Relaxed structures from a DFT study of these cases:
- bis(ethylcyclopentadienyl)ruthenium adsorbed on a full inhibitor layer of N,N-dimethylaniline (bound by PhNMe2 → C8H10N* + ½ H2; 1.9 per nm²) on bare Ru(0001)
- the reaction Ru(EtCp)2 → C14H17Ru* + H* (by C-H scission; Ru(EtCp)2 = bis(ethylcyclopentadienyl)ruthenium) at a full inhibitor layer of N,N-dimethylaniline (bound by PhNMe2 → C8H10N* + ½ H2; 1.9 per nm²) on bare Ru(0001)
- the reaction [C8H10N]* + Ru(EtCp)2 → EtCp* + [C8H10N]Ru(EtCp)* (Ru(EtCp)2 = bis(ethylcyclopentadienyl)ruthenium) at a full inhibitor layer of N,N-dimethylaniline (bound by PhNMe2 → C8H10N* + ½ H2; 1.9 per nm²) on bare Ru(0001)
- bis(ethylcyclopentadienyl)ruthenium adsorbed on a full inhibitor layer of N,N-dimethylaniline (bound by PhNMe2 → C8H10N* + ½ H2; 1.9 per nm²), less one molecule per cell, on bare Ru(0001)
- the reaction Ru(EtCp)2 → C14H17Ru* + H* (by C-H scission; Ru(EtCp)2 = bis(ethylcyclopentadienyl)ruthenium) at a full inhibitor layer of N,N-dimethylaniline (bound by PhNMe2 → C8H10N* + ½ H2; 1.9 per nm²), less one molecule per cell, on bare Ru(0001)

They can include metastable forms and reference structures, such as a clean host or a free molecule. Learned potentials proposed many of the starting structures, and made any amorphous part.

A slab (C30H38N2Ru101), relaxed in r2SCAN+rVV10 with the first 50 atoms held:
171
Lattice="13.485 0 0 -6.7425 11.6784 0 0 0 27.5" pbc="T T F"
Ru 0 1.557 6
Ru 2.697 1.557 6
Ru 5.394 1.557 6
Ru 8.091 1.557 6
Ru 10.788 1.557 6
Ru -1.349 3.893 6
Ru 1.348 3.893 6
Ru 4.045 3.893 6
Ru 6.742 3.893 6
Ru 9.439 3.893 6
Ru -2.697 6.229 6
Ru 0 6.229 6
Ru 2.697 6.229 6
Ru 5.394 6.229 6
Ru 8.091 6.229 6
Ru -4.046 8.564 6
Ru -1.349 8.564 6
Ru 1.348 8.564 6
Ru 4.045 8.564 6
Ru 6.742 8.564 6
Ru -5.394 10.9 6
Ru -2.697 10.9 6
Ru 0 10.9 6
Ru 2.697 10.9 6
Ru 5.394 10.9 6
Ru 1.348 0.779 8.126
Ru 4.045 0.779 8.126
Ru 6.742 0.779 8.126
Ru 9.439 0.779 8.126
Ru 12.136 0.779 8.126
Ru 0 3.114 8.126
Ru 2.697 3.114 8.126
Ru 5.394 3.114 8.126
Ru 8.091 3.114 8.126
Ru 10.788 3.114 8.126
Ru -1.349 5.45 8.126
Ru 1.348 5.45 8.126
Ru 4.045 5.45 8.126
Ru 6.742 5.45 8.126
Ru 9.439 5.45 8.126
Ru -2.697 7.786 8.126
Ru 0 7.786 8.126
Ru 2.697 7.786 8.126
Ru 5.394 7.786 8.126
Ru 8.091 7.786 8.126
Ru -4.046 10.121 8.126
Ru -1.349 10.121 8.126
Ru 1.348 10.121 8.126
Ru 4.045 10.121 8.126
Ru 6.742 10.121 8.126
Ru 0 1.558 10.235
Ru 2.71 1.571 10.244
Ru 8.09 1.556 10.244
Ru 1.338 3.895 10.247
Ru 9.431 3.895 10.245
Ru -2.69 6.228 10.247
Ru -0.002 6.223 10.243
Ru 2.696 6.229 10.243
Ru 5.403 6.229 10.23
Ru -4.045 8.556 10.238
Ru -1.349 8.564 10.239
Ru 1.343 8.573 10.243
Ru 4.05 8.563 10.239
Ru -0.002 10.902 10.24
Ru 5.393 1.561 10.255
Ru 10.785 1.562 10.262
Ru -1.352 3.893 10.266
Ru 4.048 3.887 10.256
Ru 6.75 3.894 10.268
Ru 8.09 6.228 10.253
Ru 6.742 8.551 10.251
Ru -5.384 10.897 10.257
Ru -2.703 10.895 10.264
Ru 2.696 10.901 10.264
Ru 5.393 10.907 10.256
Ru 1.327 0.764 12.307
Ru 6.75 0.823 12.285
Ru 9.439 0.794 12.287
Ru 12.103 0.793 12.291
Ru 5.429 3.136 12.296
Ru 8.066 3.107 12.312
Ru 10.766 3.131 12.307
Ru 1.339 5.443 12.275
Ru -1.371 5.483 12.275
Ru 4.096 5.456 12.273
Ru 6.729 5.466 12.295
Ru 9.433 5.472 12.31
Ru -2.708 7.768 12.282
Ru 2.712 7.755 12.3
Ru 8.118 7.791 12.291
Ru -1.327 10.125 12.273
Ru 4.098 10.135 12.335
Ru 6.773 10.102 12.273
Ru 4.086 0.731 12.352
Ru -0.036 3.122 12.416
Ru 2.747 3.193 12.399
Ru -0.001 7.746 12.412
Ru 5.412 7.807 12.369
Ru -4.041 10.122 12.362
Ru 1.322 10.17 12.396
C 1.087 0.985 14.448
C 2.474 1.32 14.378
C 5.191 8.475 14.386
C 2.786 9.096 14.417
C -3.653 10.604 14.402
N 3.517 0.346 14.498
C 0.106 2.07 14.464
C 2.899 2.702 14.478
C 0.511 3.439 14.506
C 1.933 3.746 14.457
C 1.034 7.328 14.47
C 2.446 7.707 14.451
C 0.004 8.306 14.53
N 4.15 9.537 14.472
C 0.379 9.701 14.463
C 1.75 10.105 14.5
H -2.053 3.829 14.701
H 6.794 5.987 14.691
H 6.118 8.94 14.736
H -0.879 1.815 14.85
H 2.259 4.715 14.827
H 0.801 6.335 14.84
H -2.813 10.006 14.764
H -0.352 10.437 14.778
H 0.796 0.03 14.868
H 9.78 1.69 14.894
H 3.885 2.92 14.859
C 10.368 3.858 14.89
H 3.158 7.002 14.862
H 1.987 11.09 14.876
C 9.493 2.723 15.017
H -0.133 4.168 14.986
H -0.959 8.048 14.955
C 9.585 5.04 15.138
H 9.952 6.057 15.134
H 4.967 7.65 15.073
H -4.504 10.398 15.064
C 8.185 3.213 15.332
H 5.461 10.904 15.324
H 5.056 1.489 15.421
C 8.24 4.642 15.439
H 7.31 2.6 15.476
C 4.457 10.529 15.515
H 3.774 11.372 15.475
C 4.443 0.612 15.619
H 5.476 4.147 15.629
C 7.094 5.564 15.673
H -1.639 11.435 15.722
C 5.886 4.899 16.309
H 7.434 6.422 16.262
H -1.367 5.821 16.36
H 5.096 5.628 16.506
H 4.416 10.06 16.506
H 3.884 0.74 16.553
Ru 9.604 3.78 16.92
H 6.15 4.411 17.251
C -0.921 5.991 17.344
H -0.379 6.938 17.314
H -0.191 5.198 17.521
H -1.291 3.132 18.09
H -2.694 6.835 18.231
C 11.188 3.407 18.367
C -1.999 6.012 18.422
C 10.699 4.744 18.534
H 10.175 1.419 18.567
C 10.115 2.496 18.612
C 8.954 3.261 18.938
C 9.314 4.642 18.893
H 8.659 5.477 19.096
H 7.981 2.864 19.182
H -1.533 6.225 19.393

A slab (C30H38N2Ru101), relaxed in r2SCAN+rVV10 with the first 50 atoms held:
171
Lattice="13.485 0 0 -6.7425 11.6784 0 0 0 27.5" pbc="T T F"
Ru 0 1.557 6
Ru 2.697 1.557 6
Ru 5.394 1.557 6
Ru 8.091 1.557 6
Ru 10.788 1.557 6
Ru -1.349 3.893 6
Ru 1.348 3.893 6
Ru 4.045 3.893 6
Ru 6.742 3.893 6
Ru 9.439 3.893 6
Ru -2.697 6.229 6
Ru 0 6.229 6
Ru 2.697 6.229 6
Ru 5.394 6.229 6
Ru 8.091 6.229 6
Ru -4.046 8.564 6
Ru -1.349 8.564 6
Ru 1.348 8.564 6
Ru 4.045 8.564 6
Ru 6.742 8.564 6
Ru -5.394 10.9 6
Ru -2.697 10.9 6
Ru 0 10.9 6
Ru 2.697 10.9 6
Ru 5.394 10.9 6
Ru 1.348 0.779 8.126
Ru 4.045 0.779 8.126
Ru 6.742 0.779 8.126
Ru 9.439 0.779 8.126
Ru 12.136 0.779 8.126
Ru 0 3.114 8.126
Ru 2.697 3.114 8.126
Ru 5.394 3.114 8.126
Ru 8.091 3.114 8.126
Ru 10.788 3.114 8.126
Ru -1.349 5.45 8.126
Ru 1.348 5.45 8.126
Ru 4.045 5.45 8.126
Ru 6.742 5.45 8.126
Ru 9.439 5.45 8.126
Ru -2.697 7.786 8.126
Ru 0 7.786 8.126
Ru 2.697 7.786 8.126
Ru 5.394 7.786 8.126
Ru 8.091 7.786 8.126
Ru -4.046 10.121 8.126
Ru -1.349 10.121 8.126
Ru 1.348 10.121 8.126
Ru 4.045 10.121 8.126
Ru 6.742 10.121 8.126
Ru 0 1.557 10.235
Ru 2.711 1.57 10.245
Ru 8.095 1.554 10.245
Ru 10.784 1.555 10.245
Ru 1.34 3.895 10.247
Ru 9.439 3.888 10.25
Ru 0.001 6.224 10.241
Ru 2.699 6.225 10.248
Ru 5.403 6.231 10.242
Ru 8.083 6.23 10.247
Ru -4.045 8.554 10.24
Ru -1.349 8.563 10.239
Ru 1.339 8.571 10.24
Ru 4.051 8.562 10.239
Ru 6.743 8.554 10.248
Ru -0.001 10.903 10.243
Ru 5.391 1.564 10.261
Ru -1.35 3.895 10.256
Ru 4.046 3.887 10.267
Ru 6.752 3.899 10.251
Ru -2.687 6.227 10.252
Ru -5.384 10.898 10.26
Ru -2.702 10.896 10.264
Ru 2.694 10.897 10.258
Ru 5.395 10.905 10.253
Ru 1.324 0.764 12.313
Ru 6.75 0.779 12.267
Ru 9.454 0.806 12.287
Ru 12.091 0.803 12.293
Ru 5.428 3.132 12.315
Ru 8.111 3.099 12.33
Ru 10.778 3.119 12.285
Ru 1.345 5.442 12.278
Ru -1.401 5.456 12.289
Ru 4.054 5.475 12.269
Ru 6.765 5.468 12.328
Ru 9.477 5.47 12.279
Ru -2.713 7.762 12.284
Ru 2.704 7.756 12.296
Ru 8.118 7.796 12.287
Ru -1.329 10.124 12.277
Ru 4.088 10.137 12.322
Ru 6.773 10.099 12.275
Ru 4.083 0.73 12.354
Ru -0.055 3.121 12.401
Ru 2.738 3.188 12.411
Ru -0.005 7.742 12.403
Ru 5.397 7.824 12.373
Ru -4.04 10.122 12.356
Ru 1.321 10.167 12.394
H 5.637 3.441 14.284
C 6.684 3.825 14.343
C 1.029 0.964 14.449
C 2.413 1.314 14.379
C 2.424 7.715 14.441
C 5.154 8.529 14.39
C 2.74 9.113 14.405
C -3.693 10.607 14.4
N 3.471 0.349 14.497
C 0.035 2.035 14.454
C 2.819 2.703 14.493
C 0.418 3.408 14.506
C 1.834 3.733 14.465
C 1.017 7.316 14.463
C -0.027 8.277 14.527
N 4.096 9.575 14.458
C 0.325 9.677 14.457
C 1.69 10.103 14.504
H 7.824 1.908 14.746
H 6.066 9.029 14.726
H -0.962 1.771 14.798
C 7.802 2.987 14.783
H 2.147 4.704 14.836
C 6.989 5.186 14.796
H 6.311 6.03 14.752
H 0.796 6.319 14.828
H -2.86 10.01 14.779
H -0.421 10.401 14.764
H 0.741 0.003 14.858
H 3.777 2.931 14.937
H -0.266 4.131 14.937
H 3.144 7.025 14.864
H -0.989 8.003 14.945
H 1.914 11.086 14.893
H -4.555 10.404 15.047
H -3.651 6.575 15.102
H 4.95 7.728 15.116
H 7.857 7.97 15.146
H 3.745 11.483 15.318
C 8.776 3.838 15.4
C 8.293 5.179 15.412
H 5.405 10.915 15.354
H 4.96 1.517 15.484
C 4.369 10.605 15.474
C 4.379 0.609 15.63
H 9.75 3.524 15.748
H -1.668 11.456 15.703
C 9.081 6.36 15.878
C 8.243 7.606 16.105
H -4.641 8.407 16.54
H 4.216 10.198 16.482
H 3.81 0.674 16.567
Ru 6.957 3.912 16.583
H 9.633 6.081 16.782
H 7.395 7.405 16.766
H 9.071 1.45 17.033
H 4.182 3.337 17.391
H 6.021 1.402 17.772
C 5.177 3.475 17.788
C 6.152 2.451 17.994
H 8.165 0.372 18.096
C 8.944 1.137 18.072
C 5.751 4.715 18.206
H 5.268 5.68 18.178
H 9.872 0.672 18.409
C 7.336 3.043 18.539
C 7.077 4.449 18.668
H 9.411 3.052 18.948
C 8.587 2.332 18.95
H 7.776 5.18 19.049
H 8.477 1.997 19.989

A slab (C30H38N2Ru101), relaxed in r2SCAN+rVV10 with the first 50 atoms held:
171
Lattice="13.485 0 0 -6.7425 11.6784 0 0 0 27.5" pbc="T T F"
Ru 0 1.557 6
Ru 2.697 1.557 6
Ru 5.394 1.557 6
Ru 8.091 1.557 6
Ru 10.788 1.557 6
Ru -1.349 3.893 6
Ru 1.348 3.893 6
Ru 4.045 3.893 6
Ru 6.742 3.893 6
Ru 9.439 3.893 6
Ru -2.697 6.229 6
Ru 0 6.229 6
Ru 2.697 6.229 6
Ru 5.394 6.229 6
Ru 8.091 6.229 6
Ru -4.046 8.564 6
Ru -1.349 8.564 6
Ru 1.348 8.564 6
Ru 4.045 8.564 6
Ru 6.742 8.564 6
Ru -5.394 10.9 6
Ru -2.697 10.9 6
Ru 0 10.9 6
Ru 2.697 10.9 6
Ru 5.394 10.9 6
Ru 1.348 0.779 8.126
Ru 4.045 0.779 8.126
Ru 6.742 0.779 8.126
Ru 9.439 0.779 8.126
Ru 12.136 0.779 8.126
Ru 0 3.114 8.126
Ru 2.697 3.114 8.126
Ru 5.394 3.114 8.126
Ru 8.091 3.114 8.126
Ru 10.788 3.114 8.126
Ru -1.349 5.45 8.126
Ru 1.348 5.45 8.126
Ru 4.045 5.45 8.126
Ru 6.742 5.45 8.126
Ru 9.439 5.45 8.126
Ru -2.697 7.786 8.126
Ru 0 7.786 8.126
Ru 2.697 7.786 8.126
Ru 5.394 7.786 8.126
Ru 8.091 7.786 8.126
Ru -4.046 10.121 8.126
Ru -1.349 10.121 8.126
Ru 1.348 10.121 8.126
Ru 4.045 10.121 8.126
Ru 6.742 10.121 8.126
Ru 0.002 1.558 10.237
Ru 2.711 1.569 10.246
Ru 10.782 1.558 10.248
Ru 1.337 3.896 10.245
Ru 9.437 3.892 10.249
Ru 0 6.223 10.242
Ru 2.698 6.227 10.243
Ru 5.406 6.228 10.236
Ru 8.083 6.225 10.249
Ru -4.043 8.553 10.241
Ru -1.35 8.561 10.24
Ru 1.341 8.571 10.241
Ru 4.05 8.56 10.238
Ru -0.001 10.906 10.243
Ru 5.395 1.561 10.255
Ru 8.092 1.556 10.254
Ru -1.351 3.895 10.251
Ru 4.05 3.886 10.258
Ru 6.75 3.898 10.263
Ru -2.69 6.228 10.255
Ru 6.741 8.551 10.254
Ru -5.384 10.897 10.26
Ru -2.702 10.895 10.265
Ru 2.694 10.899 10.257
Ru 5.395 10.904 10.253
Ru 1.326 0.765 12.315
Ru 6.75 0.812 12.284
Ru 9.447 0.81 12.292
Ru 12.092 0.803 12.29
Ru 5.418 3.13 12.288
Ru 8.099 3.111 12.329
Ru 10.786 3.115 12.277
Ru 1.341 5.441 12.277
Ru -1.394 5.459 12.287
Ru 4.089 5.458 12.273
Ru 6.727 5.469 12.305
Ru 9.457 5.462 12.3
Ru -2.705 7.762 12.286
Ru 2.71 7.753 12.297
Ru 8.117 7.783 12.296
Ru -1.326 10.125 12.275
Ru 4.091 10.137 12.322
Ru 6.771 10.101 12.275
Ru 4.09 0.731 12.361
Ru -0.056 3.122 12.412
Ru 2.742 3.191 12.395
Ru -0.002 7.746 12.407
Ru 5.409 7.812 12.378
Ru -4.041 10.125 12.353
Ru 1.322 10.168 12.392
C 2.434 1.321 14.381
C 2.462 7.724 14.444
C 5.195 8.538 14.383
C 2.779 9.119 14.409
C -3.691 10.606 14.392
N 3.479 0.345 14.506
C 1.048 0.988 14.456
C 0.068 2.071 14.47
C 2.862 2.705 14.477
C 0.47 3.439 14.507
C 1.891 3.747 14.455
C 1.055 7.327 14.462
C 0.011 8.29 14.528
N 4.134 9.581 14.458
C 0.367 9.69 14.46
C 1.732 10.111 14.498
H 6.113 9.032 14.716
H -0.926 1.822 14.83
H 2.217 4.717 14.82
H 0.833 6.33 14.828
H 8.196 7.722 14.759
H -2.856 10.006 14.761
H -0.375 10.416 14.773
H 0.755 0.031 14.871
H 9.102 2.559 14.857
H 3.844 2.929 14.866
H 6.419 2.899 14.918
H -0.2 4.171 14.944
H 3.182 7.032 14.862
H 1.957 11.1 14.87
C 8.581 3.493 15.022
H -0.943 8.02 14.964
H -4.549 10.398 15.046
C 7.156 3.674 15.07
H 4.998 7.726 15.096
C 9.189 4.769 15.274
H 10.251 4.959 15.301
H 5.441 10.939 15.328
H 3.774 11.487 15.321
C 6.9 5.054 15.352
H 5.924 5.51 15.438
C 8.154 5.736 15.487
H -3.008 7.339 15.508
C 4.411 10.617 15.467
H 4.874 1.518 15.613
C 4.353 0.567 15.674
C 8.34 7.195 15.726
H -1.643 11.458 15.697
H 7.511 0.976 16.306
C -3.769 7.542 16.269
H 7.548 7.556 16.389
H -3.704 8.597 16.535
H 4.281 10.209 16.477
H 3.762 0.524 16.597
Ru 8.012 4.166 17.019
H -3.538 6.943 17.153
H 0.369 11.187 17.22
C 7.572 0.496 17.287
H 8.63 0.346 17.515
H 5.839 1.5 18.085
C 6.89 1.352 18.348
H 9.722 2.268 18.449
C 7.522 2.692 18.559
C 8.925 2.978 18.608
C 6.834 3.917 18.835
H 5.761 4.034 18.883
C 9.095 4.362 18.908
C 7.801 4.947 19.046
H 10.038 4.874 19.016
H 6.891 0.811 19.303
H 7.591 5.979 19.282

A slab (C16H20N2Ru100), relaxed in r2SCAN+rVV10 with the first 50 atoms held:
138
Lattice="13.485 0 0 -6.7425 11.6784 0 0 0 25" pbc="T T F"
Ru 0 1.557 6
Ru 2.697 1.557 6
Ru 5.394 1.557 6
Ru 8.091 1.557 6
Ru 10.788 1.557 6
Ru -1.349 3.893 6
Ru 1.348 3.893 6
Ru 4.045 3.893 6
Ru 6.742 3.893 6
Ru 9.439 3.893 6
Ru -2.697 6.229 6
Ru 0 6.229 6
Ru 2.697 6.229 6
Ru 5.394 6.229 6
Ru 8.091 6.229 6
Ru -4.046 8.564 6
Ru -1.349 8.564 6
Ru 1.348 8.564 6
Ru 4.045 8.564 6
Ru 6.742 8.564 6
Ru -5.394 10.9 6
Ru -2.697 10.9 6
Ru 0 10.9 6
Ru 2.697 10.9 6
Ru 5.394 10.9 6
Ru 1.348 0.779 8.126
Ru 4.045 0.779 8.126
Ru 6.742 0.779 8.126
Ru 9.439 0.779 8.126
Ru 12.136 0.779 8.126
Ru 0 3.114 8.126
Ru 2.697 3.114 8.126
Ru 5.394 3.114 8.126
Ru 8.091 3.114 8.126
Ru 10.788 3.114 8.126
Ru -1.349 5.45 8.126
Ru 1.348 5.45 8.126
Ru 4.045 5.45 8.126
Ru 6.742 5.45 8.126
Ru 9.439 5.45 8.126
Ru -2.697 7.786 8.126
Ru 0 7.786 8.126
Ru 2.697 7.786 8.126
Ru 5.394 7.786 8.126
Ru 8.091 7.786 8.126
Ru -4.046 10.121 8.126
Ru -1.349 10.121 8.126
Ru 1.348 10.121 8.126
Ru 4.045 10.121 8.126
Ru 6.742 10.121 8.126
Ru -0.001 1.558 10.236
Ru 2.712 1.57 10.243
Ru 8.092 1.555 10.247
Ru 1.337 3.896 10.245
Ru 9.438 3.893 10.249
Ru -2.688 6.227 10.25
Ru 0 6.224 10.241
Ru 2.696 6.226 10.243
Ru 5.404 6.227 10.228
Ru 8.084 6.225 10.245
Ru -4.044 8.553 10.242
Ru -1.349 8.563 10.241
Ru 1.342 8.572 10.241
Ru 4.051 8.561 10.237
Ru -0.002 10.903 10.242
Ru 5.396 1.562 10.26
Ru 10.783 1.558 10.255
Ru -1.351 3.896 10.255
Ru 4.05 3.886 10.259
Ru 6.749 3.899 10.262
Ru 6.742 8.549 10.254
Ru -5.383 10.897 10.26
Ru -2.702 10.894 10.264
Ru 2.695 10.899 10.257
Ru 5.393 10.905 10.254
Ru 1.327 0.766 12.309
Ru 6.758 0.831 12.288
Ru 9.44 0.826 12.298
Ru 12.094 0.803 12.292
Ru 5.443 3.141 12.3
Ru 8.098 3.113 12.307
Ru 10.762 3.126 12.294
Ru 1.341 5.44 12.277
Ru -1.404 5.457 12.289
Ru 4.102 5.456 12.275
Ru 6.744 5.457 12.304
Ru 9.441 5.455 12.301
Ru -2.712 7.758 12.285
Ru 2.712 7.752 12.295
Ru 8.116 7.769 12.295
Ru -1.326 10.126 12.275
Ru 4.091 10.134 12.323
Ru 6.774 10.096 12.275
Ru 4.087 0.732 12.354
Ru -0.053 3.121 12.406
Ru 2.743 3.187 12.386
Ru 0 7.746 12.4
Ru 5.415 7.809 12.372
Ru -4.039 10.125 12.355
Ru 1.324 10.169 12.39
C 2.452 1.325 14.378
C 2.461 7.721 14.441
C 5.198 8.532 14.376
C 2.78 9.118 14.406
C -3.67 10.611 14.396
N 3.501 0.353 14.496
C 1.065 0.987 14.451
C 0.08 2.067 14.462
C 2.87 2.711 14.47
C 0.475 3.436 14.502
C 1.896 3.748 14.451
C 1.055 7.323 14.464
C 0.009 8.281 14.526
N 4.136 9.576 14.455
C 0.365 9.681 14.459
C 1.728 10.109 14.498
H 6.116 9.019 14.718
H -0.913 1.815 14.825
H 3.857 2.941 14.845
H 2.221 4.718 14.813
H 0.835 6.326 14.827
H -2.834 10.014 14.767
H -0.378 10.404 14.771
H 0.776 0.033 14.871
H -0.2 4.163 14.94
H 3.182 7.03 14.859
H -0.951 8.005 14.947
H 1.948 11.098 14.872
H 4.999 7.706 15.069
H -4.525 10.406 15.051
H 5.449 10.933 15.318
H 3.782 11.484 15.318
H 4.949 1.539 15.517
C 4.418 10.614 15.462
C 4.41 0.602 15.634
H -1.602 11.479 15.666
H 4.293 10.207 16.472
H 3.843 0.601 16.572

A slab (C30H38N2Ru101), relaxed in r2SCAN+rVV10 with the first 50 atoms held:
171
Lattice="13.485 0 0 -6.7425 11.6784 0 0 0 27.5" pbc="T T F"
Ru 0 1.557 6
Ru 2.697 1.557 6
Ru 5.394 1.557 6
Ru 8.091 1.557 6
Ru 10.788 1.557 6
Ru -1.349 3.893 6
Ru 1.348 3.893 6
Ru 4.045 3.893 6
Ru 6.742 3.893 6
Ru 9.439 3.893 6
Ru -2.697 6.229 6
Ru 0 6.229 6
Ru 2.697 6.229 6
Ru 5.394 6.229 6
Ru 8.091 6.229 6
Ru -4.046 8.564 6
Ru -1.349 8.564 6
Ru 1.348 8.564 6
Ru 4.045 8.564 6
Ru 6.742 8.564 6
Ru -5.394 10.9 6
Ru -2.697 10.9 6
Ru 0 10.9 6
Ru 2.697 10.9 6
Ru 5.394 10.9 6
Ru 1.348 0.779 8.126
Ru 4.045 0.779 8.126
Ru 6.742 0.779 8.126
Ru 9.439 0.779 8.126
Ru 12.136 0.779 8.126
Ru 0 3.114 8.126
Ru 2.697 3.114 8.126
Ru 5.394 3.114 8.126
Ru 8.091 3.114 8.126
Ru 10.788 3.114 8.126
Ru -1.349 5.45 8.126
Ru 1.348 5.45 8.126
Ru 4.045 5.45 8.126
Ru 6.742 5.45 8.126
Ru 9.439 5.45 8.126
Ru -2.697 7.786 8.126
Ru 0 7.786 8.126
Ru 2.697 7.786 8.126
Ru 5.394 7.786 8.126
Ru 8.091 7.786 8.126
Ru -4.046 10.121 8.126
Ru -1.349 10.121 8.126
Ru 1.348 10.121 8.126
Ru 4.045 10.121 8.126
Ru 6.742 10.121 8.126
Ru 8.094 1.531 10.204
Ru 0.009 1.562 10.239
Ru 2.712 1.567 10.242
Ru 5.397 1.556 10.25
Ru 1.342 3.902 10.244
Ru 6.751 3.909 10.246
Ru 9.445 3.892 10.231
Ru 5.394 6.227 10.223
Ru 8.075 6.221 10.245
Ru -4.044 8.552 10.224
Ru 1.342 8.57 10.245
Ru 4.051 8.562 10.239
Ru 0.003 10.896 10.238
Ru 2.699 10.894 10.248
Ru 5.4 10.91 10.247
Ru 10.785 1.563 10.26
Ru -1.352 3.893 10.267
Ru 4.054 3.892 10.257
Ru -2.692 6.224 10.251
Ru -0.004 6.221 10.282
Ru 2.693 6.225 10.251
Ru -1.354 8.555 10.266
Ru 6.739 8.55 10.257
Ru -5.385 10.905 10.253
Ru -2.698 10.899 10.257
Ru 1.336 0.769 12.318
Ru 6.767 0.824 12.266
Ru 9.439 0.816 12.285
Ru 12.101 0.816 12.282
Ru 5.435 3.133 12.279
Ru 8.07 3.101 12.279
Ru 10.757 3.085 12.302
Ru 1.364 5.429 12.288
Ru 6.757 5.419 12.341
Ru 4.107 5.463 12.274
Ru -2.736 7.794 12.297
Ru 2.737 7.759 12.301
Ru 8.107 7.805 12.284
Ru -4.026 10.137 12.321
Ru -1.32 10.146 12.27
Ru 6.776 10.103 12.266
Ru 4.112 10.151 12.307
Ru 4.102 0.728 12.361
Ru -0.021 3.124 12.414
Ru 2.762 3.193 12.386
Ru -1.398 5.424 12.378
Ru 9.39 5.448 12.425
Ru 5.417 7.815 12.356
Ru 1.323 10.187 12.411
Ru 0.048 7.801 12.453
H -1.349 7.023 13.245
C 5.339 8.642 14.33
C 2.492 1.304 14.371
C 2.978 2.669 14.448
C 2.056 3.751 14.447
C 9.97 5.694 14.424
C 2.925 9.211 14.402
N 4.273 9.67 14.44
C -3.696 10.583 14.362
N 3.507 0.3 14.522
C 1.096 1.022 14.462
C 0.16 2.143 14.486
C 0.626 3.49 14.496
Ru 8.435 4.266 14.466
C 1.208 7.428 14.487
C 2.611 7.814 14.45
H 8.474 8.409 14.459
C 0.522 9.796 14.507
C 1.884 10.209 14.497
H -1.912 4.152 14.598
C 0.174 8.398 14.571
H 6.267 9.171 14.586
H 3.984 2.842 14.803
H 2.413 4.707 14.821
C -2.187 5.184 14.785
H 0.979 6.426 14.835
H -2.898 9.944 14.755
H -0.213 10.518 14.841
H 2.132 11.202 14.84
H 0.782 0.083 14.9
H -0.832 1.941 14.881
H 6.239 2.363 14.93
H 0.006 4.255 14.939
H 3.34 7.128 14.865
H -0.768 8.124 15.025
H -4.579 10.411 14.987
H 5.037 4.952 15.074
H 7.685 6.992 15.119
H 5.214 7.856 15.087
C -3.698 6.894 15.231
C 8.519 7.678 15.3
H 5.602 11.024 15.279
H 3.946 11.594 15.277
C 4.57 10.717 15.431
H 8.732 1.552 15.456
C 6.969 2.923 15.498
H -1.589 11.467 15.714
C 4.287 0.442 15.766
C 8.301 2.494 15.758
C -1.678 5.976 15.819
H 4.63 1.458 15.922
C 6.808 4.25 16.016
C 5.549 5.052 16.041
H 5.81 6.11 16.139
C -2.596 7.02 16.076
H -0.76 5.812 16.37
H 4.444 10.326 16.448
C 8.967 3.535 16.477
H 3.662 0.14 16.616
C 8.037 4.601 16.649
C 8.306 8.431 16.61
H 7.373 8.998 16.59
H 9.991 3.527 16.816
H -2.469 7.777 16.84
H -4.367 9.131 16.811
H 4.324 3.598 17.105
H 8.245 5.544 17.129
C 4.625 4.644 17.191
H 3.717 5.252 17.193
H 8.257 7.738 17.455
H 5.121 4.769 18.155
